Relaxed structures: Fm-3m PbSe(100) on P-421m BaS3(001)

5 cells of PbSe(100) on 2 of BaS3(001), with [031] along [110]; the film is strained by +0.0% and +0.0% in the plane and +0.2% along its normal. The learned potential PET-MAD placed the film on the substrate, for up to three pairs of terminations. DFT then relaxed up to 6 Å on each side of the interface, with the rest of the substrate held and the rest of the film rigid, and the same atoms of each slab alone.

The interface (20 Ba, 40 Pb, 60 S and 40 Se atoms), relaxed in r2SCAN+rVV10:
160
Lattice="6.8689 6.8689 0 -6.8689 6.8689 0 0 0 60.48" pbc="T T F"
S -1.218 2.229 7.852
S 1.2 4.654 7.865
S -1.218 9.098 7.852
S 1.2 11.523 7.865
S -0.012 3.437 9.029
S -0.012 10.306 9.029
Ba -0.005 0.014 9.719
Ba -3.438 3.442 9.717
Ba 3.431 3.442 9.717
Ba -0.005 6.883 9.719
S -3.431 6.87 10.588
S 3.437 6.87 10.588
S -2.194 5.627 11.687
S 4.675 5.627 11.687
S -4.672 8.108 11.691
S 2.197 8.108 11.691
S 1.236 4.675 11.95
S 1.236 11.544 11.95
S -1.246 2.189 11.953
S -1.246 9.058 11.953
S -0.002 3.432 13.068
S -0.002 10.301 13.068
Ba 0 0 13.928
Ba -3.434 3.434 13.928
Ba 3.434 3.434 13.928
Ba 0 6.869 13.928
S -3.434 6.869 14.792
S 3.434 6.869 14.792
S -2.204 5.638 15.915
S 4.665 5.638 15.915
S -4.665 8.1 15.915
S 2.204 8.1 15.915
S -1.231 2.204 16.106
S 1.231 4.665 16.106
S -1.231 9.072 16.106
S 1.231 11.534 16.106
S 0 3.434 17.228
S 0 10.303 17.228
Ba 0 0 18.092
Ba -3.434 3.434 18.092
Ba 3.434 3.434 18.092
Ba 0 6.869 18.092
S -3.434 6.869 18.956
S 3.434 6.869 18.956
S -2.204 5.638 20.079
S 4.665 5.638 20.079
S -4.665 8.1 20.079
S 2.204 8.1 20.079
S -1.231 2.204 20.269
S 1.231 4.665 20.269
S -1.231 9.072 20.269
S 1.231 11.534 20.269
S 0 3.434 21.392
S 0 10.303 21.392
Ba 0 0 22.256
Ba -3.434 3.434 22.256
Ba 3.434 3.434 22.256
Ba 0 6.869 22.256
S -3.437 6.879 23.082
S 3.43 6.871 23.078
S 4.65 5.622 24.21
S -2.175 5.654 24.19
S -4.683 8.096 24.218
S 2.2 8.135 24.18
S -1.232 2.186 24.488
S 1.246 4.671 24.516
S -1.253 9.079 24.517
S 1.225 11.565 24.521
S 0 3.422 25.606
S -0.015 10.321 25.623
Ba -3.367 3.547 26.446
Ba 6.75 6.838 26.508
Ba 0.121 6.949 26.476
Ba -3.485 10.227 26.508
S 3.386 6.891 27.012
S -3.392 6.871 27.088
S -2.076 5.691 28.209
S 2.348 8.23 28.232
S 4.501 5.668 28.327
S -4.705 7.954 28.311
Se 0.119 2.024 30.992
Pb 4.172 7.49 31.034
Se 1.492 6.075 31.12
Pb -5.319 6.222 31.14
Se 2.882 10.276 31.102
Se -1.173 11.583 31.106
Pb 2.89 3.399 31.152
Pb -1.285 4.801 31.19
Se -2.569 7.545 31.23
Pb 0.16 8.891 31.197
Pb 0.114 2.017 34.004
Se 4.257 7.512 34.018
Pb 2.893 10.265 34.048
Se 2.882 3.393 34.055
Se -1.237 4.768 34.094
Pb 1.518 6.134 34.057
Se -5.356 6.158 34.068
Pb -2.604 7.53 34.103
Se 0.158 8.894 34.08
Pb -1.232 11.665 34.051
Se 0.138 2.025 37.217
Pb 2.886 3.399 37.217
Pb -1.235 4.773 37.217
Pb -5.357 6.147 37.217
Se 1.512 6.147 37.217
Se -2.609 7.52 37.217
Pb 4.26 7.52 37.217
Pb 0.138 8.894 37.217
Se 2.886 10.268 37.217
Se -1.235 11.642 37.217
Pb 0.138 2.025 40.297
Se 2.886 3.399 40.297
Se -1.235 4.773 40.297
Se -5.357 6.147 40.297
Pb 1.512 6.147 40.297
Pb -2.609 7.52 40.297
Se 4.26 7.52 40.297
Se 0.138 8.894 40.297
Pb 2.886 10.268 40.297
Pb -1.235 11.642 40.297
Se 0.138 2.025 43.377
Pb 2.886 3.399 43.377
Pb -1.235 4.773 43.377
Pb -5.357 6.147 43.377
Se 1.512 6.147 43.377
Se -2.609 7.52 43.377
Pb 4.26 7.52 43.377
Pb 0.138 8.894 43.377
Se 2.886 10.268 43.377
Se -1.235 11.642 43.377
Pb 0.138 2.025 46.457
Se 2.886 3.399 46.457
Se -1.235 4.773 46.457
Se -5.357 6.147 46.457
Pb 1.512 6.147 46.457
Pb -2.609 7.52 46.457
Se 4.26 7.52 46.457
Se 0.138 8.894 46.457
Pb 2.886 10.268 46.457
Pb -1.235 11.642 46.457
Se 0.134 2.021 49.654
Pb 2.88 3.4 49.672
Pb -1.241 4.774 49.672
Pb -5.363 6.147 49.672
Se 1.508 6.143 49.654
Se -2.614 7.516 49.654
Pb 4.254 7.521 49.672
Pb 0.132 8.895 49.672
Se 2.881 10.264 49.654
Se -1.24 11.638 49.654
Pb 0.134 2.03 52.531
Pb 1.508 6.151 52.531
Pb -2.614 7.525 52.531
Pb 2.881 10.272 52.531
Pb -1.24 11.646 52.531
Se 2.894 3.388 52.567
Se -1.227 4.762 52.567
Se -5.348 6.136 52.567
Se 4.268 7.51 52.567
Se 0.147 8.883 52.567

The strained slab of Fm-3m PbSe(100) alone (40 Pb and 40 Se atoms), relaxed in r2SCAN+rVV10:
80
Lattice="6.8689 6.8689 0 -6.8689 6.8689 0 0 0 34.56" pbc="T T F"
Se 0.149 2.061 6.54
Se 1.525 6.181 6.54
Se -2.598 7.555 6.54
Se 2.898 10.303 6.541
Se -1.224 11.676 6.541
Pb 2.879 3.448 6.606
Pb -1.241 4.824 6.606
Pb -5.363 6.197 6.605
Pb 4.254 7.57 6.605
Pb 0.132 8.943 6.605
Pb 0.142 2.067 9.473
Se 2.894 3.437 9.503
Se -1.228 4.811 9.503
Se -5.349 6.184 9.503
Pb 1.516 6.188 9.472
Pb -2.605 7.561 9.472
Se 4.268 7.558 9.503
Se 0.146 8.932 9.503
Pb 2.89 10.309 9.474
Pb -1.232 11.682 9.473
Se 0.145 2.066 12.66
Pb 2.892 3.439 12.66
Pb -1.229 4.813 12.66
Pb -5.35 6.187 12.66
Se 1.518 6.187 12.66
Se -2.603 7.561 12.66
Pb 4.266 7.561 12.66
Pb 0.145 8.934 12.66
Se 2.892 10.308 12.66
Se -1.229 11.682 12.66
Pb 0.145 2.066 15.74
Se 2.892 3.439 15.74
Se -1.229 4.813 15.74
Se -5.35 6.187 15.74
Pb 1.518 6.187 15.74
Pb -2.603 7.561 15.74
Se 4.266 7.561 15.74
Se 0.145 8.934 15.74
Pb 2.892 10.308 15.74
Pb -1.229 11.682 15.74
Se 0.145 2.066 18.82
Pb 2.892 3.439 18.82
Pb -1.229 4.813 18.82
Pb -5.35 6.187 18.82
Se 1.518 6.187 18.82
Se -2.603 7.561 18.82
Pb 4.266 7.561 18.82
Pb 0.145 8.934 18.82
Se 2.892 10.308 18.82
Se -1.229 11.682 18.82
Pb 0.145 2.066 21.901
Se 2.892 3.439 21.901
Se -1.229 4.813 21.901
Se -5.35 6.187 21.901
Pb 1.518 6.187 21.901
Pb -2.603 7.561 21.901
Se 4.266 7.561 21.901
Se 0.145 8.934 21.901
Pb 2.892 10.308 21.901
Pb -1.229 11.682 21.901
Se 0.14 2.062 25.097
Pb 2.886 3.44 25.115
Pb -1.235 4.814 25.115
Pb -5.356 6.188 25.115
Se 1.514 6.183 25.097
Se -2.607 7.557 25.097
Pb 4.26 7.562 25.115
Pb 0.139 8.935 25.115
Se 2.888 10.304 25.097
Se -1.234 11.678 25.097
Pb 0.14 2.07 27.974
Se 2.9 3.429 28.01
Se -1.221 4.802 28.01
Se -5.342 6.176 28.01
Pb 1.514 6.191 27.974
Se 4.274 7.55 28.01
Pb -2.607 7.565 27.974
Se 0.153 8.924 28.01
Pb 2.888 10.313 27.974
Pb -1.234 11.687 27.974
